Relaxed crystal structures

Ba(N3)F (P63/mmc), relaxed in HSE06:
{"group": "P6_3/mmc", "cell": {"a": 4.366, "c": 12.006}, "sites": [["Ba", "2c", "1/3", "2/3", 0.25], ["N", "2a", 0, 0, 0], ["N", "4e", 0, 0, 0.0972], ["F", "2d", "1/3", "2/3", 0.75]]}

KCN3 (P1), relaxed in HSE06:
{"group": "P1", "cell": {"a": 6.05, "b": 6.916, "c": 4.093, "alpha": 94.57, "beta": 85.62, "gamma": 98.73}, "sites": [["K", "1a", 0.7131, 0.0783, 0.5], ["K", "1a", 0.0387, 0.646, 0.8326], ["C", "1a", 0.2779, 0.3226, 0.1319], ["C", "1a", 0.5327, 0.5796, 0.3247], ["N", "1a", 0.3292, 0.5076, 0.2753], ["N", "1a", 0.0695, 0.2529, 0.049], ["N", "1a", 0.0822, 0.0719, -0.0842], ["N", "1a", 0.2851, 0.0341, -0.0818], ["N", "1a", 0.4153, 0.1889, 0.0526], ["N", "1a", 0.7121, 0.6612, 0.3815]]}

Ba(N3)F (P4/nmm), relaxed in HSE06:
{"group": "P4/nmm", "origin": 2, "cell": {"a": 4.303, "c": 9.128}, "sites": [["Ba", "2c", 0.25, 0.25, 0.1668], ["N", "2c", 0.25, 0.25, 0.4667], ["N", "2c", 0.25, 0.25, 0.5922], ["N", "2c", 0.25, 0.25, 0.7222], ["F", "2a", 0.75, 0.25, 0]]}

Ra(N3)F (P4/nmm), relaxed in HSE06:
{"group": "P4/nmm", "origin": 2, "cell": {"a": 4.412, "c": 9.352}, "sites": [["Ra", "2c", 0.25, 0.25, 0.1694], ["N", "2c", 0.25, 0.25, 0.4721], ["N", "2c", 0.25, 0.25, 0.5946], ["N", "2c", 0.25, 0.25, 0.7216], ["F", "2a", 0.75, 0.25, 0]]}

CPN3 (I212121), relaxed in HSE06:
{"group": "I2_12_12_1", "cell": {"a": 4.771, "b": 9.374, "c": 8.094}, "sites": [["P", "4c", 0, 0.25, 0.0999], ["N", "4b", 0.25, 0.3165, 0], ["C", "4a", 0.1022, 0, 0.25], ["N", "8d", 0.1157, 0.1272, 0.23]]}

CsCN3 (P-1), relaxed in HSE06:
{"group": "P-1", "cell": {"a": 8.142, "b": 7.696, "c": 8.005, "alpha": 107.52, "beta": 105.92, "gamma": 80.79}, "sites": [["Cs", "2i", 0.5635, 0.2678, 0.7379], ["Cs", "2i", 0.9767, 0.2241, 0.2763], ["C", "2i", 0.2165, 0.2982, 0.9345], ["C", "2i", 0.3824, 0.2302, 0.1909], ["N", "2i", 0.0872, 0.1976, 0.9083], ["N", "2i", 0.9733, 0.2299, 0.7628], ["N", "2i", 1.0304, 0.3428, 0.7046], ["N", "2i", 0.184, 0.3899, 0.8093], ["N", "2i", 0.3657, 0.3095, 1.0665], ["N", "2i", 0.4073, 0.1652, 0.3122]]}

CsCN3 (P-1), relaxed in HSEsol:
{"group": "P-1", "cell": {"a": 8.164, "b": 7.192, "c": 7.572, "alpha": 108.13, "beta": 114.94, "gamma": 89.28}, "sites": [["Cs", "2i", 0.6647, 0.2303, 0.8465], ["Cs", "2i", 1.1587, 0.3407, 0.3388], ["C", "2i", 0.1737, 0.0618, 0.7651], ["C", "2i", 0.6559, 0.1711, 0.3235], ["N", "2i", 0.0407, 0.1155, 0.8209], ["N", "2i", 1.0279, 0.2997, 0.8205], ["N", "2i", 0.1464, 0.3551, 0.7689], ["N", "2i", 0.2419, 0.2089, 0.7325], ["N", "2i", 0.2277, -0.1207, -0.2518], ["N", "2i", 0.5498, 0.2311, 0.3874]]}

CsCN3 (P-1), relaxed in HSE06:
{"group": "P-1", "cell": {"a": 8.295, "b": 7.265, "c": 7.78, "alpha": 106.92, "beta": 115.16, "gamma": 88.69}, "sites": [["Cs", "2i", 0.6691, 0.2278, 0.8519], ["Cs", "2i", 0.1604, 0.3415, 0.3473], ["C", "2i", 0.18, 0.0568, 0.7658], ["C", "2i", 0.655, 0.1723, 0.3315], ["N", "2i", 0.0518, 0.1067, 0.8261], ["N", "2i", 0.0404, 0.2925, 0.8356], ["N", "2i", 0.1552, 0.352, 0.7852], ["N", "2i", 0.2468, 0.2071, 0.7397], ["N", "2i", 0.2311, 0.8739, 0.74], ["N", "2i", 0.5515, 0.2296, 0.3959]]}

KN3H (P1), relaxed in HSE06:
{"group": "P1", "cell": {"a": 11.882, "b": 12.038, "c": 11.864, "alpha": 45.53, "beta": 41.27, "gamma": 41.27}, "sites": [["K", "1a", 0.25, 0.25, 0.25], ["K", "1a", 0.8524, 0.1915, 0.2074], ["K", "1a", 0.3064, 0.6999, 0.2678], ["K", "1a", 0.2962, 0.2631, 0.6768], ["K", "1a", 0.7316, 0.7204, 0.2765], ["K", "1a", 0.7416, 0.257, 0.7535], ["K", "1a", 0.2373, 0.745, 0.7689], ["K", "1a", 0.7705, 0.7363, 0.748], ["N", "1a", 0.5663, -0.0571, 0.0272], ["N", "1a", 0.5718, 0.0365, 0.0267], ["N", "1a", 0.5618, 0.8477, 1.03], ["N", "1a", 0.037, 0.4845, -0.0242], ["N", "1a", 0.0533, 0.5205, 0.0311], ["N", "1a", 1.0207, 0.4484, 0.921], ["N", "1a", 0.0194, -0.0228, 0.5153], ["N", "1a", 0.0523, 0.027, 0.5402], ["N", "1a", 0.9871, 0.9276, 0.4902], ["N", "1a", 0.5208, 0.4861, -0.0005], ["N", "1a", 0.6021, 0.4935, 0.0135], ["N", "1a", 0.4394, 0.4788, 0.9849], ["N", "1a", 0.5283, -0.0158, 0.4824], ["N", "1a", 0.6135, 0.0034, 0.4795], ["N", "1a", 0.4425, 0.9655, 0.4854], ["N", "1a", 0.0054, 0.5047, 0.4857], ["N", "1a", 0.067, 0.5389, 0.4954], ["N", "1a", 0.944, 0.4691, 0.4773], ["N", "1a", 0.5346, 0.463, 0.5041], ["N", "1a", 0.5333, 0.5177, 0.5565], ["N", "1a", 0.5361, 0.4086, 0.4513], ["N", "1a", 0.2172, -0.0099, -0.0131], ["H", "1a", 0.3113, -0.0127, -0.0214], ["H", "1a", 0.3021, 0.8827, 0.9507], ["N", "1a", -0.0249, 0.8204, 0.1312], ["H", "1a", -0.0162, 0.933, 0.0287], ["H", "1a", -0.091, 0.8415, 0.2423], ["H", "1a", 0.1126, 0.7219, 0.1113], ["N", "1a", 1.0178, 0.1532, 0.8125], ["H", "1a", 0.0898, 0.1024, 0.8703], ["H", "1a", -0.0765, 0.2826, 0.8064], ["H", "1a", 0.1181, 0.1494, 0.6842]]}

KN3H (P1), relaxed in HSE06:
{"group": "P1", "cell": {"a": 4.244, "b": 5.941, "c": 28.039, "alpha": 87.39, "beta": 93.76, "gamma": 90.46}, "sites": [["K", "1a", 0.5, 0.5, 0.75], ["K", "1a", -0.0414, 0.7846, 0.6306], ["K", "1a", 0.4108, 1.0652, 0.5111], ["K", "1a", -0.1375, 0.3475, 0.3919], ["K", "1a", 0.314, 0.6285, 0.2725], ["K", "1a", -0.2344, 0.9133, 0.1539], ["K", "1a", 0.2132, 1.183, 0.0319], ["K", "1a", -0.0311, 0.2689, 0.8762], ["N", "1a", 0.0021, 0.0029, 0.7531], ["N", "1a", -0.0037, 0.1724, 0.7727], ["N", "1a", 0.0073, 0.8336, 0.7336], ["N", "1a", 0.4592, 0.2837, 0.632], ["N", "1a", 0.4628, 0.4592, 0.6492], ["N", "1a", 0.4557, 0.1085, 0.6148], ["N", "1a", -0.0885, 0.5651, 0.5128], ["N", "1a", -0.0846, 0.7415, 0.5296], ["N", "1a", -0.0923, 0.389, 0.4959], ["N", "1a", 0.3631, 0.8472, 0.3934], ["N", "1a", 0.3671, 1.0237, 0.4102], ["N", "1a", 0.3593, 0.671, 0.3766], ["N", "1a", -0.1852, 1.1289, 0.2743], ["N", "1a", -0.1813, 0.3055, 0.2911], ["N", "1a", -0.1891, 0.9526, 0.2576], ["N", "1a", 0.2657, 0.4121, 0.1541], ["N", "1a", 0.2701, 0.5872, 0.1715], ["N", "1a", 0.2613, 0.2372, 0.1367], ["N", "1a", -0.2852, 0.6897, 0.0365], ["N", "1a", -0.2783, 0.8641, 0.0542], ["N", "1a", -0.2914, 0.5165, 0.0184], ["N", "1a", 0.4659, 0.1443, 0.9314], ["H", "1a", 0.5332, 0.2769, 0.9517], ["H", "1a", 0.6178, 0.0226, 0.9454], ["N", "1a", 0.1218, 0.6964, 0.9277], ["H", "1a", 0.1934, 0.8609, 0.9323], ["H", "1a", 0.9515, 0.6629, 0.951], ["H", "1a", 0.3081, 0.6028, 0.9416], ["N", "1a", 0.5911, 0.7167, 0.8403], ["H", "1a", 0.4016, 0.7237, 0.8607], ["H", "1a", 0.7811, 0.7242, 0.8646], ["H", "1a", 0.5916, 0.8662, 0.8213]]}

KN3H (P1), relaxed in HSEsol:
{"group": "P1", "cell": {"a": 4.386, "b": 11.706, "c": 13.528, "alpha": 92.54, "beta": 87.4, "gamma": 90.1}, "sites": [["K", "1a", 0.5, 0.25, 0.5], ["K", "1a", 0.5105, 0.7385, 0.5322], ["K", "1a", 0.0261, 0.3534, 0.2603], ["K", "1a", 0.0593, 0.8427, 0.2789], ["K", "1a", 0.5238, 0.4687, 0.0234], ["K", "1a", 0.6438, 0.9469, 0.0419], ["K", "1a", -0.0255, 0.1255, 0.7401], ["K", "1a", -0.0058, 0.587, 0.7796], ["N", "1a", 0.0067, 0.0025, 0.5006], ["N", "1a", -0.0048, 0.0984, 0.5276], ["N", "1a", 0.018, 0.9059, 0.4758], ["N", "1a", 0.0056, 0.4881, 0.5118], ["N", "1a", 0.0076, 0.5757, 0.556], ["N", "1a", 0.0035, 0.3998, 0.468], ["N", "1a", 0.5436, 0.1005, 0.2679], ["N", "1a", 0.5239, 0.1964, 0.294], ["N", "1a", 0.5633, 0.0044, 0.2416], ["N", "1a", 0.5381, 0.6004, 0.2741], ["N", "1a", 0.551, 0.6893, 0.316], ["N", "1a", 0.5254, 0.5114, 0.232], ["N", "1a", -0.0221, 0.2325, 0.0024], ["N", "1a", 0.0234, 0.3153, 0.0508], ["N", "1a", -0.0684, 0.1501, 0.954], ["N", "1a", 0.0773, 0.7115, 0.0315], ["N", "1a", 0.1249, 0.7983, 0.0738], ["N", "1a", 0.0299, 0.6249, 0.9893], ["N", "1a", 0.4886, 0.3501, 0.7636], ["N", "1a", 0.5019, 0.4336, 0.813], ["N", "1a", 0.4752, 0.2664, 0.7136], ["N", "1a", 0.4907, 0.7245, 0.7326], ["H", "1a", 0.4809, 0.7239, 0.8081], ["H", "1a", 0.5055, 0.6407, 0.709], ["N", "1a", -0.0142, 0.8832, 0.7099], ["H", "1a", 0.1713, 0.8288, 0.7171], ["H", "1a", 0.8015, 0.8262, 0.7165], ["H", "1a", -0.0029, 0.9002, 0.6367], ["N", "1a", 0.4571, 0.9729, 0.858], ["H", "1a", 0.642, 0.9515, 0.8125], ["H", "1a", 0.2687, 0.9476, 0.8214], ["H", "1a", 0.45, 0.0585, 0.873]]}

KN3H (P1), relaxed in HSE06:
{"group": "P1", "cell": {"a": 4.224, "b": 12.07, "c": 13.832, "alpha": 94.34, "beta": 88.25, "gamma": 93.94}, "sites": [["K", "1a", 0.5, 0.25, 0.5], ["K", "1a", 0.5728, 0.731, 0.5433], ["K", "1a", 0.0569, 0.3561, 0.2581], ["K", "1a", 0.0956, 0.8434, 0.2919], ["K", "1a", 0.5754, 0.4769, 0.0196], ["K", "1a", 0.6709, 0.9401, 0.0481], ["K", "1a", -0.0383, 0.1473, 0.7496], ["K", "1a", 0.1504, 0.6106, 0.7717], ["N", "1a", -0.0045, -0.0029, 0.5066], ["N", "1a", -0.0413, 0.0914, 0.5257], ["N", "1a", 0.0322, 0.9024, 0.4902], ["N", "1a", 0.0441, 0.4889, 0.5142], ["N", "1a", 0.0543, 0.5736, 0.561], ["N", "1a", 0.0334, 0.4039, 0.4676], ["N", "1a", 0.5726, 0.1022, 0.2701], ["N", "1a", 0.5333, 0.1953, 0.2934], ["N", "1a", 0.612, 0.0089, 0.2468], ["N", "1a", 0.5731, 0.6016, 0.2798], ["N", "1a", 0.5656, 0.6854, 0.3276], ["N", "1a", 0.5808, 0.5177, 0.2318], ["N", "1a", -0.035, 0.2344, 0.0033], ["N", "1a", 0.0397, 0.3175, 0.0484], ["N", "1a", -0.1109, 0.1518, 0.958], ["N", "1a", 0.1185, 0.7103, 0.0409], ["N", "1a", 0.1228, 0.7875, 0.0971], ["N", "1a", 0.1143, 0.6333, 0.9844], ["N", "1a", 0.5522, 0.374, 0.7587], ["N", "1a", 0.6153, 0.4539, 0.809], ["N", "1a", 0.489, 0.2936, 0.7084], ["N", "1a", 0.6562, 0.7806, 0.752], ["H", "1a", 0.678, 0.7588, 0.8213], ["H", "1a", 0.8858, 0.8012, 0.7317], ["N", "1a", 0.4295, 0.9884, 0.6822], ["H", "1a", 0.2264, 0.9523, 0.6532], ["H", "1a", 0.5286, 0.9223, 0.7111], ["H", "1a", 0.5629, 0.01, 0.6234], ["N", "1a", 0.2067, 0.9271, 0.897], ["H", "1a", 0.3779, 0.897, 0.85], ["H", "1a", 0.0016, 0.9012, 0.8627], ["H", "1a", 0.2234, 0.0113, 0.897]]}

NaN3H (P1), relaxed in HSEsol:
{"group": "P1", "cell": {"a": 3.689, "b": 11.588, "c": 12.01, "alpha": 92.52, "beta": 89.75, "gamma": 100.23}, "sites": [["Na", "1a", 0.5, 0.25, 0.5], ["Na", "1a", 0.7288, 0.6965, 0.5919], ["Na", "1a", 0.0653, 0.3535, 0.2633], ["Na", "1a", 0.3048, 0.8064, 0.3679], ["Na", "1a", 0.6257, 0.4728, 0.0374], ["Na", "1a", 0.8612, 0.9077, 0.1638], ["Na", "1a", 0.9025, 0.1503, 0.7279], ["Na", "1a", 0.1868, 0.5955, 0.8013], ["N", "1a", 0.8969, 0.9961, 0.5078], ["N", "1a", 0.9294, 0.0972, 0.5208], ["N", "1a", -0.136, 0.8943, 0.4956], ["N", "1a", 0.1171, 0.476, 0.5316], ["N", "1a", 0.1552, 0.5575, 0.5932], ["N", "1a", 0.0787, 0.3941, 0.4705], ["N", "1a", 0.4523, 0.1059, 0.2845], ["N", "1a", 0.4866, 0.2069, 0.2982], ["N", "1a", 0.4173, 0.0042, 0.2703], ["N", "1a", 0.6836, 0.583, 0.3115], ["N", "1a", 0.7221, 0.661, 0.3776], ["N", "1a", 0.6456, 0.5056, 0.2455], ["N", "1a", 0.9804, 0.2623, -0.0083], ["N", "1a", 0.0524, 0.3338, 0.0638], ["N", "1a", 0.9073, 0.192, 0.9203], ["N", "1a", 0.2495, 0.6921, 0.0878], ["N", "1a", 0.287, 0.7627, 0.161], ["N", "1a", 0.2125, 0.6224, 1.0144], ["N", "1a", 0.5415, 0.3649, 0.7651], ["N", "1a", 0.5992, 0.4418, 0.8312], ["N", "1a", 0.4832, 0.2875, 0.6984], ["N", "1a", 0.7583, 0.7443, 0.7841], ["H", "1a", 0.7146, 0.7273, 0.8663], ["H", "1a", 1.0252, 0.7872, 0.7838], ["N", "1a", 0.4874, 0.9652, 0.731], ["H", "1a", 0.2983, 0.9748, 0.791], ["H", "1a", 0.583, 0.8887, 0.7502], ["H", "1a", 0.3402, -0.0556, 0.6592], ["N", "1a", 0.014, 0.9524, 0.9782], ["H", "1a", 0.2886, 0.9511, 0.9792], ["H", "1a", 0.9029, 0.8939, 0.916], ["H", "1a", -0.0146, 0.0348, 0.956]]}

KN3H (P1), relaxed in HSE06:
{"group": "P1", "cell": {"a": 4.161, "b": 12.786, "c": 13.585, "alpha": 96.45, "beta": 89.67, "gamma": 99.27}, "sites": [["K", "1a", 0.5, 0.25, 0.5], ["K", "1a", 0.7276, 0.7166, 0.5588], ["K", "1a", 0.0569, 0.3586, 0.2598], ["K", "1a", 0.2895, 0.8277, 0.3235], ["K", "1a", 0.6179, 0.4785, 0.0226], ["K", "1a", 0.8511, 0.9384, 0.0967], ["K", "1a", 0.9344, 0.1269, 0.7324], ["K", "1a", 0.1806, 0.6032, 0.7839], ["N", "1a", 0.877, 1.0047, 0.4895], ["N", "1a", 0.9247, 0.0956, 0.5173], ["N", "1a", 0.8288, 0.9133, 0.4625], ["N", "1a", 0.1147, 0.4852, 0.5217], ["N", "1a", 0.1547, 0.5688, 0.5685], ["N", "1a", 0.0747, 0.4016, 0.4753], ["N", "1a", 0.4361, 0.1158, 0.2618], ["N", "1a", 0.4814, 0.207, 0.2887], ["N", "1a", 0.3907, 0.0246, 0.2346], ["N", "1a", 0.673, 0.5932, 0.29], ["N", "1a", 0.7129, 0.6741, 0.3411], ["N", "1a", 0.6331, 0.5124, 0.2388], ["N", "1a", 1.0049, 0.2522, 0.993], ["N", "1a", 0.0441, 0.3295, 0.0491], ["N", "1a", 0.9659, 0.1755, 0.9366], ["N", "1a", 0.2325, 0.7051, 0.057], ["N", "1a", 0.2728, 0.781, 0.1148], ["N", "1a", 0.1924, 0.6294, -0.001], ["N", "1a", 0.5563, 0.3622, 0.7591], ["N", "1a", 0.6009, 0.4451, 0.8067], ["N", "1a", 0.5115, 0.2792, 0.7112], ["N", "1a", 0.7522, 0.779, 0.7583], ["H", "1a", 0.5962, 0.7987, 0.8131], ["H", "1a", 0.9687, 0.7989, 0.7961], ["N", "1a", 0.3523, 0.9462, 0.682], ["H", "1a", 0.1299, 0.9052, 0.6984], ["H", "1a", 0.5161, 0.8994, 0.7012], ["H", "1a", 0.3586, 0.9443, 0.6072], ["N", "1a", 0.3799, 0.9996, 0.9506], ["H", "1a", 0.5935, 1.0504, 0.945], ["H", "1a", 1.3606, 0.9482, 0.8877], ["H", "1a", 1.2137, 0.0489, 0.943]]}
